Relaxed structures from a DFT study of these cases:
- the reaction Zn* + Cl* + HNMe2(g) → Zn(NMe2)* + HCl(g) at a top Zn atom (originally bonded to 4 Cl) on δ-ZnCl2(100)
- the reaction Zn(NMe2)* + Cl* → Zn vacancy + ZnCl(NMe2)(g) at a top Zn atom (originally bonded to 4 Cl) on δ-ZnCl2(100)
- the reaction Zn* + 2 Cl* → Zn vacancy + ZnCl2(g) at a top Zn atom (originally bonded to 4 Cl) on δ-ZnCl2(100)
- the reaction Zn* + 2 Cl* + HNMe2(g) → Zn vacancy + ZnCl(NMe2)(g) + HCl(g) at a top Zn atom (originally bonded to 4 Cl) on δ-ZnCl2(100)
- the vacancy left by removing a top Zn atom (originally bonded to 4 Cl) and 2 Cl on δ-ZnCl2(100)
- the etch reaction ZnCl2(s) + HNMe2(g) → ZnCl(NMe2)(g) + HCl(g) of bulk ZnCl2 (Pna21)
- a top Zn atom (originally bonded to 4 Cl) carrying 1 NMe2 (the surface has 1 Cl fewer) on δ-ZnCl2(100)

They can include metastable forms and reference structures, such as a clean host or a free molecule. Learned potentials proposed many of the starting structures, and made any amorphous part.

A slab (C2Cl47H6NZn24), relaxed in r2SCAN+rVV10 with the first 25 atoms held:
80
Lattice="14.2558 0 0 6.3256 12.7756 0 0 0 30" pbc="T T F"
Cl 6.195 4.799 6
Cl 2.006 2.344 6.452
Cl 12.91 4.214 7.251
Cl 17.442 6.959 7.283
Cl 15.6 10.086 7.442
Zn 5.166 5.854 7.519
Cl 10.482 6.869 7.508
Cl 8.412 10.094 7.647
Cl 7.174 0.684 7.755
Zn 14.795 3.113 7.762
Cl 14.066 0.387 8.644
Zn 17.054 8.763 8.643
Zn 15.07 12.024 8.582
Zn 12.102 5.801 8.713
Zn 9.831 8.683 8.748
Cl 10.554 0.621 8.873
Cl 4.771 3.65 9.021
Cl 8.427 3.988 9.052
Cl 6.236 7.026 9.148
Cl 18.858 10.069 9.106
Zn 7.963 11.846 9.054
Zn 6.776 2.445 9.185
Cl 13.71 7.322 9.242
Cl 11.514 10.148 9.256
Cl 3.399 0.429 9.473
Zn 18.573 12.206 9.764
Cl 15.351 3.511 9.913
Zn 3.11 2.538 10.234
Zn 7.905 5.889 10.196
Zn 13.253 9.262 10.397
Cl 11.491 4.628 10.58
Cl 16.604 7.705 10.64
Cl 14.683 11.072 10.593
Cl 9.335 7.591 10.7
Cl 7.479 10.645 10.921
Cl 6.301 1.282 11.088
Cl 18.734 12.658 11.995
Cl 7.087 5.137 12.198
Cl 5.478 8.407 12.294
Cl 9.361 2.234 12.389
Cl 3.609 3.023 12.411
Cl 14.595 5.566 12.377
Cl 10.852 11.409 12.414
Zn 12.386 5.146 12.617
Cl 13.5 8.872 12.624
Zn 17.498 8.196 12.656
Zn 8.627 11.295 12.755
Zn 7.263 1.66 13.102
Cl 1.229 0.402 13.398
Cl 16.522 10.057 13.513
Cl 11.02 6.635 13.673
Cl 12.606 3.233 13.856
Zn 18.123 11.593 13.925
Cl 8.586 9.441 14.098
Cl 13.813 12.434 14.144
Zn 2.83 1.821 14.193
Cl 17.466 6.565 14.248
Zn 10.538 2.446 14.3
Zn 6.447 8.674 14.3
Zn 7.562 4.881 14.418
Zn 15.462 5.482 14.465
Zn 11.774 11.408 14.504
Zn 12.475 8.163 14.554
Cl 6.274 2.99 14.662
Cl 5.394 10.49 15.249
Cl 10.915 0.436 15.313
Cl 1.762 3.469 15.428
Cl 4.107 0.375 15.456
Cl 9.45 4.112 15.468
Cl 6.765 6.741 15.502
N 12.143 9.799 15.63
Cl 13.987 6.741 15.7
H 14.245 10.155 15.662
H 10.136 9.361 16.166
C 13.412 10.071 16.359
C 11.086 9.584 16.646
H 13.34 11.004 16.927
H 13.626 9.258 17.059
H 11.355 8.751 17.304
H 10.961 10.476 17.268

A slab (C2Cl47H6NZn24), relaxed in r2SCAN+rVV10 with the first 25 atoms held:
80
Lattice="14.2558 0 0 6.3256 12.7756 0 0 0 30" pbc="T T F"
Cl 6.195 4.799 6
Cl 2.006 2.344 6.452
Cl 12.91 4.214 7.251
Cl 17.442 6.959 7.283
Cl 15.6 10.086 7.442
Zn 5.166 5.854 7.519
Cl 10.482 6.869 7.508
Cl 8.412 10.094 7.647
Cl 7.174 0.684 7.755
Zn 14.795 3.113 7.762
Cl 14.066 0.387 8.644
Zn 17.054 8.763 8.643
Zn 15.07 12.024 8.582
Zn 12.102 5.801 8.713
Zn 9.831 8.683 8.748
Cl 10.554 0.621 8.873
Cl 4.771 3.65 9.021
Cl 8.427 3.988 9.052
Cl 6.236 7.026 9.148
Cl 18.858 10.069 9.106
Zn 7.963 11.846 9.054
Zn 6.776 2.445 9.185
Cl 13.71 7.322 9.242
Cl 11.514 10.148 9.256
Cl 3.399 0.429 9.473
Zn 18.573 12.205 9.764
Cl 15.37 3.524 9.912
Zn 7.933 5.91 10.162
Zn 3.116 2.528 10.275
Zn 13.253 9.259 10.393
Cl 11.496 4.58 10.553
Cl 16.59 7.719 10.647
Cl 14.693 11.063 10.594
Cl 9.369 7.595 10.697
Cl 7.444 10.607 10.883
Cl 6.328 1.27 11.091
Cl 18.708 12.633 12.002
Cl 7.171 5.206 12.193
Cl 5.447 8.413 12.304
Cl 9.361 2.172 12.417
Cl 14.578 5.587 12.402
Cl 3.581 2.924 12.468
Cl 10.771 11.599 12.486
Zn 12.389 5.068 12.589
Cl 13.431 8.957 12.642
Zn 17.47 8.191 12.677
Zn 8.552 11.282 12.711
Zn 7.254 1.666 13.118
Cl 1.211 0.427 13.344
Cl 11.021 6.55 13.649
Cl 16.496 10.037 13.564
Cl 12.614 3.176 13.851
Zn 18.107 11.57 13.938
Cl 8.587 9.423 14.051
Cl 17.472 6.526 14.234
Zn 2.916 1.674 14.311
Zn 10.543 2.414 14.324
Zn 6.456 8.683 14.291
Zn 7.629 4.957 14.41
Cl 13.589 12.561 14.402
Cl 6.226 3.13 14.542
Zn 15.471 5.444 14.485
Zn 12.514 8.054 14.506
Zn 11.396 11.911 14.671
Cl 5.42 10.511 15.248
Cl 10.892 0.405 15.336
Cl 1.756 3.436 15.441
Cl 9.438 4.07 15.494
Cl 6.78 6.765 15.519
H 8.469 11.844 15.514
N 3.819 0.401 15.586
Cl 14.035 6.805 15.71
Cl 11.697 9.813 15.712
C 9.051 12.406 16.238
H 5.423 1.603 16.306
C 4.547 1.085 16.684
H 2.047 0.304 16.775
H 9.471 11.7 16.962
H 3.897 1.81 17.185
H 4.87 0.351 17.43

A molecule (C2ClH6NZn), relaxed in r2SCAN+rVV10:
11
C2ClH6NZn
Zn -1.76 0.81 -0.295
Cl -3.626 1.652 -0.545
N -0.118 0.112 -0.204
C 0.979 0.821 0.42
C 0.111 -1.315 -0.264
H 0.793 1.896 0.442
H 1.909 0.659 -0.144
H 1.164 0.491 1.454
H -0.719 -1.828 -0.753
H 0.246 -1.765 0.732
H 1.019 -1.532 -0.844
